Relaxed point defects in Ba2YInTe5 (Cmc21)

Each is one defect in a periodic cell, named by the atoms that it adds and removes. Nearby atoms may have rearranged, and its site needn't be the most stable one. Unless it was free, the lattice is the bulk crystal's, which may come from another functional.

One interstitial Ag atom (AgBa4In2Te10Y2), relaxed in r2SCAN+rVV10 with the lattice free:
19
Lattice="4.6631 0 0 -11.6578 -10.0866 0.0023 -11.6578 -10.0832 -14.2538" pbc="T T T"
Ba -18.655 -17.749 -14.183
Te -13.992 -14.293 -13.92
Te -11.661 -11.048 -12.416
Y -16.324 -14.248 -11.88
Te -16.324 -17.238 -11.65
In -9.329 -11.119 -10.826
Te -13.992 -13.89 -9.749
Ba -6.998 -7.411 -9.071
Te -9.329 -9.942 -8.314
Ba -11.661 -12.393 -7.375
Te -4.666 -5.908 -6.836
Te -6.998 -9.248 -5.313
Y -6.998 -6.221 -4.785
Te -13.992 -12.856 -4.522
Ag -4.666 -4.232 -4.516
In -9.329 -9.156 -3.688
Te -4.666 -6.336 -2.609
Ba -0.003 -2.478 -1.59
Te -9.329 -10.068 -1.07
